Relaxed structures from a DFT study of an O vacancy holding one H in amorphous Ga-Zn oxide (Ga:Zn = 5:1)

They can include metastable forms and reference structures, such as a clean host or a free molecule. Learned potentials proposed many of the starting structures, and made any amorphous part.

A periodic cell (Ga60HO101Zn12, charge -1), relaxed in HSE06:
174
Lattice="12.7669 0 0 0 12.7669 0 0 0 12.7669" pbc="T T T"
O 5.48 11.523 0.038
O 12.235 12.157 0.142
Ga 3.824 7.093 0.169
O 7.598 0.51 0.294
O 11.023 3.868 0.299
O 0.781 5.184 0.347
O 12.082 9.193 0.286
O 0.552 2.191 0.406
Ga 5.902 9.787 0.371
Ga 11.789 1.111 0.58
Ga 7.221 2.289 0.601
Ga 1.299 8.988 0.591
Ga 1.271 11.789 0.74
O 2.693 0.255 0.779
Zn 10.963 10.82 0.809
O 5.975 3.879 0.936
O 10.745 6.522 0.919
O 4.588 8.662 1.032
O 2.832 3.065 1.217
O 8.298 5.842 1.24
O 7.595 9.766 1.171
Zn 4.447 12.525 1.341
Zn 8.29 11.81 1.407
O 3.075 6.028 1.463
Ga 1.764 1.586 1.748
Ga 4.536 3.041 1.801
Ga 11.577 8.011 1.757
O 0.663 7.679 1.851
O 1.697 10.301 1.913
Ga 1.202 5.91 2.048
Ga 11.306 3.603 2.069
Ga 6.807 5.207 2.086
O 0.637 0.096 2.228
O 5.214 1.391 2.164
O 11.13 1.774 2.242
O 5.525 6.465 2.203
O 10.237 9.352 2.201
O 7.918 2.221 2.381
Ga 9.772 6.126 2.566
O 10.078 11.928 2.645
Ga 8.183 8.871 2.685
O 0.047 4.359 2.785
Ga 4.926 8.122 2.846
O 4.403 11.347 2.993
O 7.162 12.125 3.017
O 9.932 4.348 3.05
Ga 6.718 1.104 3.235
Ga 3.829 5.722 3.152
O 4.384 3.962 3.408
O 11.331 7.037 3.373
O 6.345 9.112 3.4
Ga 2.816 10.464 3.359
O 8.576 7.226 3.485
Ga 10.421 0.705 3.615
O 1.532 2.012 3.668
O 7.083 4.349 3.705
O 2.036 5.711 3.725
Ga 6.022 10.893 3.74
O 3.448 8.78 3.815
Ga 10.312 10.465 3.82
Ga 8.647 3.288 3.913
Ga 0.885 0.274 3.998
Ga 0.619 3.537 4.325
H 4.487 6.713 4.267
O 8.717 9.608 4.392
O 9.15 1.566 4.645
O 1.869 11.608 4.598
O 11.953 0.353 4.67
Ga 5.606 3.613 4.742
O 11.777 9.745 4.733
O 6.203 1.814 4.872
Ga 12.002 7.868 4.856
O 11.792 3.027 5.276
Ga 8.844 7.934 5.305
O 6.589 11.11 5.489
O 10.031 11.512 5.473
Ga 2.054 6.024 5.614
O 8.94 4.003 5.679
O 1.436 4.214 5.803
O 0.698 7.348 5.761
Zn 3.652 8.455 5.766
O 10.522 7.466 5.974
O 3.813 10.444 5.98
O 3.991 2.525 6.18
O 5.823 4.581 6.235
Ga 8.392 10.979 6.15
Ga 12.021 1.362 6.251
O 7.602 7.075 6.262
Ga 11.666 10.878 6.353
Ga 2.165 11.103 6.397
Ga 10.537 3.723 6.453
Zn 7.651 5.188 6.5
Zn 4.391 5.836 6.503
Ga 5.436 1.554 6.645
Zn 8.511 1.427 6.686
O 1.064 1.58 6.725
Ga 2.339 2.938 6.816
O 0.667 10.132 6.839
Ga 5.315 11.029 6.79
O 5.059 7.757 6.896
O 8.399 9.345 7.061
O 10.482 1.971 7.325
O 12.113 12.504 7.264
Ga 6.729 8.296 7.448
O 8.127 12.347 7.427
O 2.66 8.311 7.487
O 5.046 12.711 7.46
O 6.878 2.171 7.569
Ga 10.994 6.809 7.634
O 10.97 4.965 7.703
Ga 0.884 8.486 7.734
O 2.435 12.302 7.745
O 10.915 10.214 7.913
O 5.969 10.024 8.153
Ga 0.853 0.287 8.292
O 12.508 7.291 8.386
O 2.417 3.663 8.5
O 7.951 4.857 8.452
O 4.611 5.726 8.507
Zn 6.405 3.749 8.593
Ga 3.771 7.4 8.612
Ga 9.496 9.304 8.701
O 9.685 7.419 8.839
Ga 3.924 12.51 8.975
O 6.994 7.612 9.145
Ga 7.561 11.915 9.119
Ga 10.952 1.517 9.163
O 0.021 1.642 9.253
Ga 8.283 6.32 9.419
Ga 11.572 11.132 9.432
Zn 11.114 4.527 9.563
Ga 3.484 4.739 9.582
O 0.539 11.671 9.634
O 1.2 8.924 9.715
O 8.37 10.359 9.704
O 3.389 1.213 9.791
Zn 1.075 3.161 9.768
O 2.5 6.325 9.783
O 3.507 10.907 9.822
O 10.525 12.625 9.847
Ga 5.209 10.067 9.913
O 10.119 2.89 9.972
O 4.517 8.347 9.996
O 5.821 11.9 9.993
O 5.184 3.765 10.177
O 10.871 9.717 10.339
Ga 1.791 10.51 10.374
O 7.912 0.335 10.507
O 12.662 4.325 10.699
Ga 1.302 7.341 10.662
Ga 6.027 7.468 10.762
Ga 4.21 2.313 10.923
O 2.74 3.54 11.177
O 10.1 5.287 11.219
O 7.553 6.197 11.175
O 12.372 7.015 11.339
Ga 9.46 0.033 11.44
O 6.403 9.254 11.419
Ga 11.245 8.437 11.521
Zn 8.486 9.742 11.582
Ga 6.358 0.043 11.676
Zn 6.33 4.619 11.706
Ga 9.785 3.244 11.769
O 5.05 6.306 11.845
O 9.465 8.107 11.928
O 5.431 1.617 12.065
O 7.984 3.385 12.117
Ga 11.911 5.323 12.147
O 2.264 7.836 12.238
O 1.646 10.504 12.184
O 10.301 1.428 12.278
Ga 9.079 6.361 12.393
O 9.381 11.283 12.49
Ga 1.622 3.653 12.64

A periodic cell (Ga60HO101Zn12, charge +1), relaxed in r2SCAN:
174
Lattice="12.7669 0 0 0 12.7669 0 0 0 12.7669" pbc="T T T"
O 5.466 11.516 0.006
Ga 3.736 7.002 0.104
O 12.168 12.094 0.073
O 10.947 3.971 0.214
O 0.759 5.154 0.237
O 7.544 0.56 0.306
O 12.015 9.179 0.304
O 0.478 2.178 0.356
Ga 5.897 9.791 0.376
Ga 11.769 1.038 0.618
Ga 1.239 8.925 0.554
Ga 7.343 2.346 0.666
Ga 1.195 11.715 0.73
O 2.644 0.146 0.787
Zn 10.892 10.805 0.819
O 2.835 2.937 0.972
O 6.017 3.908 0.96
O 10.606 6.525 0.96
O 4.621 8.557 0.962
O 7.57 9.751 1.2
Zn 4.405 12.438 1.329
O 3.12 5.881 1.413
O 8.153 5.924 1.391
Zn 8.242 11.822 1.387
Ga 4.547 2.873 1.535
Ga 1.74 1.549 1.649
O 0.605 7.605 1.783
Ga 11.516 7.991 1.759
Ga 1.245 5.873 1.928
O 1.634 10.224 1.916
Ga 11.278 3.658 2.002
O 0.51 0.086 2.147
O 5.244 1.277 2.078
O 11.104 1.827 2.228
O 10.161 9.345 2.23
Ga 6.713 5.202 2.267
O 7.955 2.204 2.432
O 10.065 11.965 2.633
O 0.078 4.367 2.711
Ga 9.681 6.138 2.676
O 5.376 6.417 2.684
Ga 8.163 8.871 2.739
Ga 4.887 8.189 2.773
O 4.394 11.206 2.932
O 7.17 12.097 3.032
O 9.896 4.339 3.051
Ga 6.694 1.078 3.217
O 4.209 3.641 3.164
Ga 3.832 5.457 3.235
Ga 2.783 10.38 3.337
O 11.263 7.032 3.378
O 6.32 9.084 3.44
Ga 10.423 0.745 3.613
O 1.562 1.957 3.574
O 2.078 5.858 3.643
O 8.49 7.229 3.631
O 6.969 4.255 3.836
O 3.421 8.656 3.814
Ga 10.26 10.512 3.824
Ga 6.013 10.878 3.761
Ga 0.87 0.22 3.907
Ga 8.593 3.295 3.966
Ga 0.673 3.483 4.217
O 8.679 9.636 4.454
O 1.858 11.572 4.54
O 11.972 0.352 4.657
O 9.19 1.606 4.699
Ga 5.272 3.514 4.68
O 11.741 9.793 4.712
Ga 11.84 7.932 4.847
O 6.173 1.791 4.852
O 4.669 5.225 5.048
O 11.903 3.02 5.229
Ga 1.795 6.111 5.443
Ga 8.707 7.939 5.431
O 6.585 11.118 5.507
O 10.023 11.572 5.487
O 1.574 4.249 5.637
O 9.019 4.058 5.699
O 0.513 7.364 5.749
Zn 3.636 8.499 5.767
O 3.841 10.487 5.912
O 10.427 7.477 6.023
H 3.104 6.626 6.082
Ga 8.388 10.974 6.133
Ga 12.152 1.366 6.233
O 4.228 2.715 6.226
Ga 11.684 10.937 6.33
Ga 10.655 3.703 6.382
Zn 5.436 6.184 6.426
O 7.481 6.899 6.405
Ga 2.177 11.116 6.361
Zn 8.657 1.358 6.673
Ga 5.595 1.542 6.65
O 1.213 1.624 6.673
Ga 2.459 3.01 6.729
O 0.67 10.146 6.797
Ga 5.316 11.024 6.808
Zn 8.214 5.224 6.918
O 5.175 8.047 6.892
O 8.409 9.285 7.048
O 10.587 1.988 7.296
O 12.221 12.537 7.259
O 8.139 12.347 7.428
O 7.032 2.3 7.503
O 2.685 8.442 7.487
O 5.111 12.746 7.461
O 10.902 5 7.644
Ga 11.081 6.851 7.646
Ga 6.807 8.421 7.678
O 2.504 12.277 7.723
Ga 0.899 8.564 7.776
O 10.954 10.247 7.895
Ga 0.974 0.34 8.305
O 4.707 5.825 8.254
O 6.057 10.162 8.255
O 2.464 3.792 8.369
O 12.643 7.216 8.386
Ga 3.799 7.455 8.54
O 8.081 4.844 8.758
Ga 9.59 9.326 8.767
Zn 6.73 3.515 8.945
O 9.776 7.45 8.86
Ga 3.975 12.525 8.989
Ga 11.033 1.532 9.144
Ga 7.519 11.905 9.114
O 0.096 1.714 9.202
O 7.138 7.559 9.26
Ga 3.635 4.801 9.386
Ga 11.634 11.174 9.416
Zn 11.005 4.516 9.492
O 3.343 1.282 9.639
Zn 1.114 3.295 9.641
O 0.594 11.724 9.64
O 2.595 6.355 9.685
O 1.186 8.948 9.701
O 8.392 10.373 9.698
Ga 8.531 6.322 9.766
O 10.565 12.649 9.826
O 10.093 2.858 9.946
O 4.581 8.359 9.935
O 3.511 10.931 9.865
Ga 5.202 10.115 10.003
O 5.772 11.992 10.015
O 5.2 3.793 10.133
O 10.913 9.751 10.319
Ga 1.797 10.522 10.383
O 7.901 0.357 10.494
O 12.59 4.364 10.565
Ga 1.293 7.301 10.557
Ga 6.038 7.465 10.786
Ga 4.113 2.35 10.853
O 2.671 3.577 11.038
O 9.968 5.443 11.077
O 12.36 7.039 11.305
Ga 9.467 0.017 11.394
O 7.498 6.241 11.384
O 6.396 9.283 11.416
Ga 11.219 8.454 11.511
Zn 8.441 9.756 11.586
Ga 6.314 0.123 11.692
Ga 9.777 3.167 11.743
Zn 6.288 4.663 11.805
O 4.981 6.265 11.777
O 9.431 8.121 11.88
O 5.29 1.664 12.042
Ga 11.905 5.339 12.023
O 7.987 3.391 12.082
O 2.213 7.779 12.18
O 1.607 10.441 12.183
O 10.272 1.403 12.305
Ga 1.575 3.605 12.521
Ga 9.043 6.404 12.543
O 9.321 11.293 12.486

A periodic cell (Ga60HO101Zn12, charge +1), relaxed in HSE06:
174
Lattice="12.7669 0 0 0 12.7669 0 0 0 12.7669" pbc="T T T"
O 5.48 11.52 0.01
Ga 3.751 7.014 0.121
O 12.173 12.097 0.096
O 10.956 3.978 0.209
O 0.767 5.138 0.236
O 7.551 0.567 0.296
O 12.009 9.17 0.305
O 0.489 2.169 0.362
Ga 5.909 9.795 0.373
Ga 11.774 1.042 0.618
Ga 1.231 8.927 0.565
Ga 7.344 2.347 0.667
Ga 1.197 11.713 0.74
O 2.643 0.138 0.801
Zn 10.892 10.803 0.82
O 2.842 2.921 0.983
O 6.017 3.908 0.959
O 10.585 6.536 0.969
O 4.64 8.563 0.969
O 7.576 9.757 1.198
Zn 4.411 12.438 1.333
O 3.123 5.886 1.411
O 8.144 5.92 1.385
Zn 8.24 11.832 1.39
Ga 4.552 2.877 1.539
Ga 1.742 1.539 1.657
O 0.595 7.598 1.776
Ga 11.506 7.989 1.758
Ga 1.25 5.875 1.92
O 1.641 10.222 1.919
Ga 11.278 3.665 1.998
O 5.256 1.285 2.064
O 0.519 0.082 2.158
O 11.105 1.833 2.221
O 10.166 9.355 2.238
Ga 6.71 5.203 2.268
O 7.948 2.209 2.431
O 0.078 4.362 2.712
Ga 9.671 6.143 2.669
O 5.372 6.419 2.683
Ga 8.174 8.885 2.735
O 10.062 11.969 2.651
Ga 4.899 8.194 2.777
O 4.394 11.219 2.947
O 9.893 4.344 3.041
O 7.16 12.109 3.034
Ga 6.691 1.088 3.217
O 4.215 3.647 3.159
Ga 3.833 5.458 3.237
Ga 2.788 10.386 3.34
O 11.248 7.041 3.374
O 6.327 9.099 3.424
Ga 10.426 0.755 3.609
O 1.558 1.95 3.575
O 2.081 5.856 3.631
O 8.488 7.241 3.617
O 6.97 4.25 3.829
O 3.437 8.67 3.813
Ga 10.26 10.516 3.836
Ga 6.016 10.884 3.76
Ga 0.867 0.219 3.914
Ga 8.597 3.301 3.963
Ga 0.67 3.475 4.214
O 8.679 9.636 4.453
O 1.857 11.572 4.545
O 11.97 0.367 4.654
O 9.192 1.615 4.691
Ga 5.266 3.512 4.677
O 11.732 9.788 4.727
O 6.155 1.792 4.847
Ga 11.828 7.926 4.846
O 4.68 5.224 5.037
O 11.913 3.024 5.242
Ga 1.782 6.106 5.428
Ga 8.697 7.942 5.419
O 6.582 11.112 5.506
O 10.02 11.558 5.5
O 1.58 4.243 5.623
O 9.027 4.057 5.698
O 0.481 7.32 5.74
Zn 3.632 8.502 5.772
O 3.828 10.485 5.934
O 10.41 7.477 6.014
H 3.102 6.617 6.06
Ga 8.384 10.971 6.14
Ga 12.154 1.366 6.235
O 4.218 2.713 6.219
Ga 11.677 10.925 6.342
Ga 10.658 3.7 6.382
Zn 5.428 6.194 6.417
O 7.478 6.902 6.394
Ga 2.168 11.121 6.364
Ga 5.579 1.541 6.646
Zn 8.651 1.359 6.675
O 1.21 1.624 6.677
Ga 2.452 3.009 6.726
O 0.672 10.14 6.804
Ga 5.314 11.025 6.804
Zn 8.238 5.241 6.911
O 5.176 8.052 6.89
O 8.401 9.285 7.047
O 12.226 12.532 7.244
O 10.593 1.988 7.301
O 8.126 12.343 7.429
O 5.092 12.744 7.449
O 7.014 2.293 7.499
O 2.673 8.404 7.484
O 10.899 5.005 7.634
Ga 11.075 6.853 7.629
Ga 6.804 8.421 7.677
O 2.491 12.271 7.732
Ga 0.903 8.577 7.805
O 10.943 10.259 7.909
O 4.693 5.825 8.238
O 6.051 10.163 8.25
Ga 0.959 0.325 8.305
O 2.462 3.785 8.367
O 12.612 7.258 8.383
Ga 3.799 7.45 8.543
O 8.076 4.853 8.75
O 9.764 7.445 8.844
Ga 9.59 9.317 8.763
Zn 6.731 3.519 8.935
Ga 3.972 12.523 8.986
Ga 11.035 1.531 9.149
Ga 7.522 11.895 9.116
O 0.095 1.699 9.2
O 7.133 7.557 9.256
Ga 3.633 4.798 9.366
Ga 11.619 11.169 9.435
Zn 10.985 4.519 9.487
O 3.362 1.28 9.637
Zn 1.118 3.277 9.65
O 0.583 11.707 9.638
O 2.607 6.349 9.705
O 1.217 8.941 9.716
O 8.397 10.364 9.692
Ga 8.526 6.325 9.762
O 10.568 12.653 9.838
O 4.59 8.361 9.924
O 3.511 10.938 9.875
O 10.096 2.853 9.954
Ga 5.202 10.117 9.994
O 5.777 11.987 10.009
O 5.189 3.803 10.123
O 10.918 9.731 10.318
Ga 1.799 10.527 10.394
O 7.901 0.342 10.495
O 12.581 4.359 10.541
Ga 1.323 7.306 10.586
Ga 4.119 2.353 10.845
Ga 6.043 7.477 10.786
O 2.661 3.549 11.047
O 9.972 5.453 11.075
O 12.382 7.034 11.314
Ga 9.463 0.024 11.402
O 7.504 6.246 11.377
O 6.392 9.288 11.413
Ga 11.224 8.437 11.512
Zn 8.456 9.755 11.582
Ga 6.316 0.125 11.687
Ga 9.783 3.167 11.748
Zn 6.291 4.677 11.814
O 4.998 6.29 11.793
O 9.437 8.114 11.875
O 5.303 1.667 12.021
Ga 11.926 5.322 12
O 8 3.395 12.096
O 2.227 7.789 12.203
O 1.594 10.441 12.19
O 10.281 1.405 12.303
Ga 1.591 3.591 12.539
Ga 9.046 6.401 12.54
O 9.326 11.298 12.485

A periodic cell (Ga60HO101Zn12, charge +1), relaxed in r2SCAN:
174
Lattice="12.7669 0 0 0 12.7669 0 0 0 12.7669" pbc="T T T"
O 5.441 11.521 0.018
O 0.775 5.212 0.138
Ga 3.688 7.054 0.125
O 12.206 12.16 0.081
O 10.889 3.931 0.183
O 7.597 0.507 0.285
O 0.519 2.191 0.316
O 11.972 9.2 0.291
Ga 5.918 9.794 0.334
Ga 11.762 1.115 0.532
Ga 7.083 2.263 0.604
Ga 1.186 8.979 0.557
O 2.667 0.278 0.682
Ga 1.246 11.799 0.652
Zn 10.923 10.863 0.803
O 4.685 8.524 0.94
O 5.811 4.051 1.044
O 10.527 6.535 0.962
O 7.611 9.788 1.117
O 2.777 3.122 1.209
O 8.034 6.023 1.348
Zn 4.415 12.571 1.307
Zn 8.272 11.824 1.393
O 3.087 6.143 1.621
Ga 1.731 1.609 1.689
Ga 11.454 8 1.749
O 0.545 7.642 1.798
O 1.642 10.312 1.844
Ga 4.434 3.122 1.932
Ga 1.058 5.859 1.884
Ga 11.11 3.615 1.98
O 11.015 1.783 2.144
O 0.621 0.127 2.176
O 5.133 1.447 2.187
O 10.136 9.342 2.218
Ga 6.637 5.259 2.262
O 7.78 2.312 2.376
O 12.66 4.308 2.561
O 10.07 11.935 2.589
Ga 9.616 6.163 2.651
Ga 8.16 8.916 2.698
Ga 4.838 8.279 2.771
O 4.35 11.366 2.95
O 9.776 4.363 3.026
O 7.128 12.195 2.993
O 5.42 6.52 3.149
Ga 6.644 1.16 3.27
O 6.309 9.211 3.292
Ga 2.738 10.513 3.31
Ga 3.571 5.744 3.433
O 11.23 7.041 3.386
Ga 10.399 0.729 3.566
O 1.543 2.106 3.609
O 4.242 3.987 3.562
O 1.663 5.458 3.603
O 8.459 7.272 3.62
O 3.352 8.79 3.722
Ga 5.986 10.97 3.718
Ga 10.294 10.503 3.803
Ga 0.884 0.37 3.946
O 6.966 4.407 3.858
Ga 8.518 3.31 3.952
Ga 0.72 3.757 4.184
O 8.691 9.662 4.425
O 11.948 0.461 4.612
O 9.118 1.574 4.594
O 1.854 11.679 4.564
O 11.806 9.8 4.668
Ga 11.965 7.924 4.801
O 6.223 1.865 4.941
Ga 5.375 3.619 5.002
Zn 6.161 6.53 5.136
O 11.935 3.172 5.242
Ga 2.103 6.176 5.414
Ga 8.884 7.998 5.423
O 10.05 11.566 5.437
O 6.564 11.17 5.465
O 8.913 3.923 5.741
O 0.684 7.388 5.686
Zn 3.721 8.378 5.657
O 1.647 4.36 5.791
O 10.59 7.583 6.034
O 3.738 10.347 6.033
O 5.549 8.109 6.086
Ga 8.39 10.989 6.082
Ga 12.125 1.453 6.192
O 5.778 4.923 6.223
O 4.164 2.625 6.278
Ga 11.7 10.913 6.303
Ga 10.604 3.775 6.357
O 7.78 6.874 6.356
Ga 2.151 11.169 6.358
Zn 8.626 1.415 6.609
Ga 5.56 1.482 6.709
O 1.153 1.662 6.715
Ga 2.42 3.014 6.792
Zn 7.684 4.943 6.825
O 0.729 10.084 6.799
Ga 5.299 10.911 6.752
O 8.418 9.314 7.015
O 2.707 7.761 7.234
O 12.237 12.528 7.155
O 10.576 2.008 7.265
O 8.165 12.354 7.38
O 5.101 12.637 7.439
Ga 6.78 8.287 7.454
Ga 0.957 8.371 7.495
O 7.001 2.171 7.613
O 10.931 5.017 7.642
H 4.91 5.499 7.619
Ga 11.037 6.853 7.678
O 2.484 12.345 7.714
O 10.92 10.263 7.853
O 5.936 9.929 8.149
Ga 0.905 0.319 8.276
O 12.591 7.314 8.403
O 2.463 3.665 8.501
O 4.559 5.815 8.495
O 8.046 4.754 8.72
Ga 9.541 9.329 8.696
Ga 3.457 7.356 8.829
O 9.705 7.447 8.861
Ga 3.971 12.494 8.957
Ga 10.962 1.535 9.12
Zn 6.782 3.376 9.073
O 6.978 7.481 9.107
Ga 7.59 11.955 9.079
O 0.034 1.642 9.251
Ga 11.605 11.147 9.378
Zn 10.849 4.493 9.466
O 1.6 8.755 9.531
Zn 1.002 3.261 9.649
Ga 3.556 4.635 9.626
Ga 8.384 6.308 9.604
O 0.591 11.608 9.554
O 8.367 10.373 9.662
O 3.48 1.219 9.761
O 3.538 10.895 9.8
O 10.54 12.626 9.781
O 9.966 2.829 9.921
O 2.466 6.167 9.908
Ga 5.224 10.052 9.908
O 4.492 8.316 9.957
O 5.855 11.894 9.975
O 5.225 3.731 10.236
O 10.917 9.707 10.264
Ga 1.825 10.426 10.295
O 7.918 0.396 10.466
O 12.491 4.353 10.501
Ga 1.187 7.277 10.609
Ga 5.982 7.433 10.732
Ga 4.202 2.269 10.994
O 9.913 5.383 11.113
O 2.751 3.508 11.157
O 7.446 6.253 11.286
O 12.268 7.036 11.308
Ga 9.477 0.024 11.375
O 6.367 9.25 11.361
Ga 11.141 8.465 11.521
Zn 8.421 9.777 11.559
Ga 6.379 0.018 11.665
Ga 9.649 3.193 11.73
Zn 6.238 4.692 11.849
O 4.914 6.266 11.798
O 9.37 8.13 11.876
Ga 11.832 5.286 11.98
O 5.457 1.613 12.133
O 7.853 3.398 12.128
O 1.549 10.45 12.098
O 10.275 1.436 12.222
O 2.147 7.798 12.214
O 9.368 11.288 12.435
Ga 8.973 6.413 12.491
Ga 1.603 3.627 12.586

A periodic cell (Ga60HO101Zn12, charge +1), relaxed in HSE06:
174
Lattice="12.7669 0 0 0 12.7669 0 0 0 12.7669" pbc="T T T"
O 5.459 11.526 0.025
O 12.214 12.174 0.105
O 10.925 3.91 0.203
O 0.79 5.203 0.159
Ga 3.713 7.069 0.153
O 7.612 0.51 0.268
O 0.533 2.187 0.322
O 11.974 9.193 0.289
Ga 5.929 9.798 0.33
Ga 11.764 1.132 0.521
Ga 7.106 2.263 0.592
Ga 1.185 8.985 0.571
O 2.67 0.273 0.68
Ga 1.252 11.801 0.653
Zn 10.929 10.865 0.8
O 5.814 4.063 1.045
O 10.527 6.54 0.963
O 4.701 8.539 0.954
O 7.62 9.79 1.108
O 2.789 3.111 1.213
O 8.036 6.012 1.326
Zn 4.415 12.568 1.311
Zn 8.273 11.832 1.395
O 3.098 6.159 1.636
Ga 1.74 1.601 1.692
Ga 11.451 8 1.748
O 0.54 7.642 1.798
O 1.655 10.314 1.844
Ga 4.446 3.131 1.928
Ga 1.063 5.865 1.896
Ga 11.12 3.61 1.997
O 11.025 1.778 2.145
O 0.65 0.12 2.188
O 5.129 1.455 2.182
O 10.147 9.351 2.222
Ga 6.648 5.26 2.263
O 7.773 2.313 2.367
O 12.657 4.314 2.585
Ga 9.618 6.161 2.633
O 10.065 11.935 2.605
Ga 8.172 8.925 2.687
Ga 4.852 8.287 2.781
O 9.773 4.364 3.015
O 4.35 11.376 2.964
O 7.117 12.208 2.989
O 5.433 6.528 3.147
Ga 6.633 1.171 3.261
O 6.321 9.229 3.275
Ga 2.743 10.521 3.314
Ga 3.58 5.753 3.439
O 11.226 7.047 3.381
Ga 10.403 0.731 3.565
O 1.542 2.1 3.612
O 4.255 3.999 3.552
O 1.675 5.445 3.6
O 8.467 7.279 3.589
O 3.367 8.806 3.723
Ga 5.99 10.979 3.716
Ga 10.292 10.503 3.811
Ga 8.524 3.311 3.946
O 6.972 4.396 3.85
Ga 0.884 0.368 3.953
Ga 0.723 3.747 4.189
O 8.692 9.655 4.421
O 11.949 0.471 4.611
O 9.118 1.579 4.585
O 1.853 11.678 4.571
O 11.791 9.793 4.683
Ga 11.951 7.92 4.8
O 6.201 1.862 4.931
Ga 5.368 3.615 4.995
Zn 6.12 6.536 5.147
O 11.942 3.172 5.261
Ga 2.085 6.168 5.403
Ga 8.872 7.99 5.396
O 10.042 11.553 5.445
O 6.56 11.165 5.464
O 8.929 3.923 5.732
O 0.674 7.382 5.675
Zn 3.708 8.389 5.666
O 1.647 4.356 5.789
O 10.568 7.569 6.017
O 3.726 10.352 6.05
O 5.539 8.127 6.081
Ga 8.384 10.983 6.09
Ga 12.127 1.452 6.195
O 5.769 4.917 6.212
O 4.153 2.627 6.272
O 7.761 6.886 6.332
Ga 11.688 10.904 6.314
Ga 10.607 3.767 6.368
Ga 2.139 11.167 6.362
Zn 8.621 1.406 6.611
Ga 5.543 1.482 6.698
O 1.15 1.658 6.72
Ga 5.29 10.924 6.745
Ga 2.412 3.01 6.793
Zn 7.683 4.948 6.785
O 0.724 10.077 6.799
O 8.411 9.312 7.014
O 12.239 12.521 7.141
O 2.689 7.751 7.238
O 10.579 2.001 7.271
Ga 6.77 8.311 7.435
O 8.15 12.344 7.385
O 5.075 12.643 7.43
Ga 0.944 8.361 7.479
O 6.983 2.166 7.597
O 10.925 5.015 7.647
H 4.89 5.502 7.613
Ga 11.011 6.848 7.661
O 2.467 12.335 7.725
O 10.903 10.276 7.865
O 5.929 9.946 8.142
Ga 0.886 0.298 8.277
O 12.546 7.352 8.379
O 2.458 3.656 8.502
O 4.529 5.812 8.48
O 8.022 4.76 8.69
Ga 9.537 9.323 8.694
Ga 3.438 7.358 8.835
O 9.678 7.437 8.848
Zn 6.767 3.378 9.05
Ga 3.959 12.491 8.956
Ga 10.96 1.532 9.128
O 6.935 7.491 9.08
Ga 7.586 11.937 9.084
O 0.031 1.623 9.252
Ga 11.586 11.14 9.398
Zn 10.881 4.503 9.48
Ga 8.326 6.324 9.541
Ga 3.548 4.628 9.616
O 1.606 8.734 9.554
O 0.576 11.584 9.552
Zn 1.016 3.224 9.672
O 8.366 10.359 9.662
O 3.504 1.217 9.768
O 3.531 10.898 9.807
O 10.54 12.628 9.797
O 9.988 2.839 9.925
O 2.478 6.163 9.931
O 4.489 8.318 9.944
Ga 5.216 10.054 9.899
O 5.853 11.888 9.974
O 5.218 3.744 10.232
O 10.913 9.686 10.263
Ga 1.82 10.415 10.299
O 7.913 0.378 10.462
O 12.516 4.342 10.517
Ga 1.222 7.277 10.66
Ga 5.978 7.448 10.732
Ga 4.214 2.276 10.993
O 2.75 3.495 11.161
O 9.95 5.342 11.16
O 7.464 6.259 11.246
O 12.291 7.025 11.317
Ga 9.465 0.04 11.388
O 6.36 9.252 11.357
Ga 11.155 8.447 11.52
Zn 8.444 9.772 11.562
Ga 6.378 0.019 11.661
Ga 9.671 3.226 11.731
O 4.943 6.297 11.825
Zn 6.251 4.704 11.854
O 9.386 8.118 11.873
Ga 11.852 5.269 11.993
O 5.477 1.623 12.12
O 7.87 3.407 12.133
O 1.539 10.448 12.101
O 10.279 1.449 12.215
O 2.168 7.806 12.247
O 9.377 11.296 12.433
Ga 8.983 6.403 12.473
Ga 1.617 3.622 12.6
